Relaxed structures: Fddd RuAl2(001) on Fm-3m CaO(100)

3 cells of RuAl2(001) on 5 of CaO(100), with [100] along [001]; the film is strained by +2.0% and +0.3% in the plane and −0.4% along its normal. The learned potential PET-MAD placed the film on the substrate, for up to three pairs of terminations. DFT then relaxed up to 6 Å on each side of the interface, with the rest of the substrate held and the rest of the film rigid, and the same atoms of each slab alone.

The interface (66 Al, 40 Ca, 40 O and 33 Ru atoms), relaxed in r2SCAN+rVV10:
179
Lattice="3.3892 3.3892 0 -10.1675 6.7783 0 0 0 56" pbc="T T F"
Ca -1.694 1.692 7.273
O -3.39 3.386 7.304
O -0.001 3.386 7.304
Ca -5.083 5.081 7.273
Ca -1.694 5.081 7.273
O -6.779 6.775 7.304
O -3.39 6.775 7.304
Ca -8.472 8.47 7.273
Ca -5.083 8.47 7.273
O -6.779 10.165 7.304
O -1.695 1.694 9.649
O 1.694 1.694 9.649
Ca -3.389 3.388 9.639
Ca 0.001 3.388 9.639
Ca 3.39 3.388 9.639
O -5.085 5.084 9.649
O -1.695 5.084 9.649
Ca -6.778 6.777 9.639
Ca -3.389 6.777 9.639
O -5.085 8.473 9.649
O 0 0 12.031
Ca -1.695 1.695 12.031
Ca 1.695 1.695 12.031
O -3.389 3.389 12.031
O 0 3.389 12.031
Ca -5.084 5.084 12.031
Ca -1.695 5.084 12.031
O -6.778 6.778 12.031
O -3.389 6.778 12.031
Ca -5.084 8.473 12.031
Ca 0 0 14.427
O -1.695 1.695 14.427
O 1.695 1.695 14.427
Ca -3.389 3.389 14.427
Ca 0 3.389 14.427
O -5.084 5.084 14.427
O -1.695 5.084 14.427
Ca -6.778 6.778 14.427
Ca -3.389 6.778 14.427
O -5.084 8.473 14.427
O 0 0 16.824
Ca -1.695 1.695 16.824
Ca 1.695 1.695 16.824
O -3.389 3.389 16.824
O 0 3.389 16.824
Ca -5.084 5.084 16.824
Ca -1.695 5.084 16.824
O -6.778 6.778 16.824
O -3.389 6.778 16.824
Ca -5.084 8.473 16.824
Ca 0 0 19.22
O -1.695 1.695 19.22
O 1.695 1.695 19.22
Ca -3.389 3.389 19.22
Ca 0 3.389 19.22
O -5.084 5.084 19.22
O -1.695 5.084 19.22
Ca -6.778 6.778 19.22
Ca -3.389 6.778 19.22
O -5.084 8.473 19.22
O -0.01 0.011 21.612
Ca -1.694 1.693 21.591
O -3.408 3.411 21.605
O 0.019 3.368 21.605
Ca -5.089 5.09 21.606
Ca -1.695 5.087 21.591
O -6.778 6.779 21.609
O -3.378 6.768 21.612
Ca -8.467 8.467 21.606
Ca -5.083 8.473 21.594
O -5.083 8.474 23.801
O -1.681 1.676 23.878
O -1.707 5.104 23.877
Ca -0.003 0.002 23.985
Ca -3.333 3.34 23.99
Ca -0.054 3.44 23.99
Ca -3.385 6.778 23.985
Ca -6.778 6.779 24.097
O 1.656 1.741 24.22
O -5.044 5.039 24.219
Al 1.611 1.744 26.155
Al -4.998 5.038 26.154
Ru -1.114 1.228 26.845
Ru -2.275 5.553 26.845
Al -4.16 7.476 26.948
Al -6.006 9.473 26.948
Al -3.113 3.044 27.024
Al -0.276 3.738 27.024
Ru -6.778 6.779 27.037
Al 1.833 3.124 28.895
Al -5.223 3.658 28.895
Al -0.767 2.347 29.125
Al -2.623 4.435 29.125
Ru 0 5.085 29.106
Al -7.202 5.506 29.115
Ru -4.485 6.197 29.1
Ru -9.073 7.364 29.1
Al -6.356 8.054 29.115
Al -0.21 0.152 31.209
Al -3.18 6.63 31.209
Al -2.121 2.113 31.286
Ru 0.561 2.83 31.258
Ru -3.952 3.952 31.258
Al -1.269 4.67 31.286
Al -5.774 5.817 31.266
Al -7.783 7.744 31.266
Ru -5.084 8.475 31.272
Al 0.155 1.538 33.438
Ru -1.695 3.392 33.437
Al 0.975 4.112 33.436
Ru -6.214 4.521 33.437
Al -3.544 5.242 33.436
Al -0.974 6.057 33.438
Al -8.063 6.372 33.436
Al -5.493 7.187 33.438
Ru -7.344 9.04 33.437
Ru -1.13 1.131 35.623
Al 1.539 1.854 35.623
Al -2.98 2.983 35.623
Al -0.41 3.799 35.621
Al -4.928 4.929 35.621
Ru -2.26 5.65 35.623
Ru -6.779 6.78 35.623
Al -4.11 7.502 35.623
Al -6.058 9.448 35.621
Al -0.72 2.418 37.807
Al 1.85 3.233 37.809
Al -5.239 3.547 37.807
Al -2.669 4.363 37.809
Ru 0 5.086 37.808
Al -7.188 5.492 37.809
Ru -4.519 6.216 37.808
Ru -9.038 7.346 37.808
Al -6.368 8.066 37.807
Al -0.155 0.159 39.994
Al -2.104 2.104 39.992
Ru 0.564 2.826 39.993
Ru -3.955 3.956 39.993
Al -1.285 4.678 39.994
Al -5.804 5.808 39.994
Al -3.234 6.623 39.992
Al -7.753 7.753 39.992
Ru -5.084 8.475 39.993
Al 0.155 1.538 42.179
Ru -1.695 3.392 42.178
Al 0.975 4.112 42.178
Ru -6.214 4.521 42.178
Al -3.544 5.242 42.178
Al -0.974 6.057 42.179
Al -8.063 6.372 42.178
Al -5.493 7.187 42.179
Ru -7.344 9.04 42.178
Ru -1.131 1.133 44.331
Ru -2.261 5.652 44.331
Ru -6.78 6.781 44.331
Al 1.539 1.857 44.357
Al -2.98 2.987 44.357
Al -0.411 3.796 44.358
Al -4.93 4.925 44.358
Al -4.109 7.506 44.357
Al -6.06 9.444 44.358
Ru -0.001 5.087 46.477
Ru -4.52 6.217 46.477
Ru -9.039 7.347 46.477
Al -0.734 2.415 46.554
Al 1.859 3.24 46.553
Al -5.253 3.544 46.554
Al -2.66 4.37 46.553
Al -7.179 5.499 46.553
Al -6.383 8.063 46.554
Ru 0.564 2.828 48.608
Ru -3.955 3.958 48.608
Ru -5.085 8.477 48.608
Al -0.144 0.199 48.796
Al -2.118 2.067 48.8
Al -1.274 4.718 48.796
Al -5.793 5.848 48.796
Al -3.247 6.586 48.8
Al -7.766 7.716 48.8

The strained slab of Fddd RuAl2(001) alone (66 Al and 33 Ru atoms), relaxed in r2SCAN+rVV10:
99
Lattice="3.3892 3.3892 0 -10.1675 6.7783 0 0 0 35.84" pbc="T T F"
Al 1.5 1.846 6.939
Al -3.019 2.976 6.939
Al -0.375 3.81 6.939
Al -4.894 4.939 6.939
Al -4.148 7.495 6.939
Al -6.024 9.458 6.939
Ru -1.132 1.133 7.074
Ru -2.262 5.652 7.074
Ru -6.781 6.781 7.074
Al -0.723 2.431 9.174
Al 1.846 3.225 9.175
Al -5.241 3.561 9.174
Al -2.673 4.355 9.175
Ru -0.003 5.087 9.2
Al -7.192 5.484 9.175
Ru -4.522 6.217 9.2
Ru -9.041 7.347 9.2
Al -6.371 8.08 9.174
Al -0.159 0.161 11.369
Al -2.106 2.107 11.368
Ru 0.561 2.828 11.371
Ru -3.958 3.958 11.371
Al -1.289 4.679 11.369
Al -5.808 5.809 11.369
Al -3.236 6.626 11.368
Al -7.755 7.755 11.368
Ru -5.087 8.476 11.371
Ru -1.698 3.394 13.549
Al 0.972 4.114 13.549
Ru -6.217 4.523 13.549
Al -3.547 5.244 13.549
Al -8.066 6.374 13.549
Ru -7.347 9.042 13.549
Al 0.152 1.54 13.55
Al -0.977 6.059 13.55
Al -5.496 7.189 13.55
Ru -1.133 1.133 15.735
Al 1.536 1.855 15.735
Al -2.983 2.985 15.735
Al -0.413 3.801 15.733
Al -4.931 4.931 15.733
Ru -2.263 5.652 15.735
Ru -6.782 6.782 15.735
Al -4.113 7.504 15.735
Al -6.061 9.45 15.733
Al -0.723 2.42 17.919
Al 1.847 3.235 17.921
Al -5.242 3.549 17.919
Al -2.672 4.365 17.921
Ru -0.003 5.088 17.92
Al -7.191 5.494 17.921
Ru -4.522 6.218 17.92
Ru -9.041 7.348 17.92
Al -6.371 8.068 17.919
Al -0.159 0.161 20.106
Al -2.107 2.106 20.104
Ru 0.561 2.828 20.105
Ru -3.958 3.958 20.105
Al -1.288 4.68 20.106
Al -5.807 5.809 20.106
Al -3.237 6.625 20.104
Al -7.756 7.755 20.104
Ru -5.088 8.476 20.105
Al 0.152 1.54 22.292
Ru -1.698 3.394 22.291
Al 0.972 4.114 22.29
Ru -6.217 4.523 22.291
Al -3.547 5.244 22.29
Al -0.977 6.059 22.292
Al -8.066 6.374 22.29
Al -5.496 7.189 22.292
Ru -7.347 9.042 22.291
Ru -1.134 1.135 24.443
Ru -2.264 5.654 24.443
Ru -6.783 6.783 24.443
Al 1.536 1.859 24.47
Al -2.983 2.989 24.47
Al -0.414 3.797 24.47
Al -4.933 4.927 24.47
Al -4.113 7.508 24.47
Al -6.063 9.446 24.47
Ru -0.004 5.089 26.589
Ru -4.523 6.219 26.589
Ru -9.042 7.349 26.589
Al -0.737 2.417 26.666
Al 1.856 3.242 26.665
Al -5.256 3.546 26.666
Al -2.663 4.372 26.665
Al -7.182 5.501 26.665
Al -6.386 8.065 26.666
Ru 0.561 2.83 28.72
Ru -3.958 3.96 28.72
Ru -5.088 8.479 28.72
Al -0.147 0.201 28.908
Al -2.121 2.069 28.912
Al -1.277 4.72 28.908
Al -5.796 5.85 28.908
Al -3.251 6.588 28.912
Al -7.769 7.718 28.912
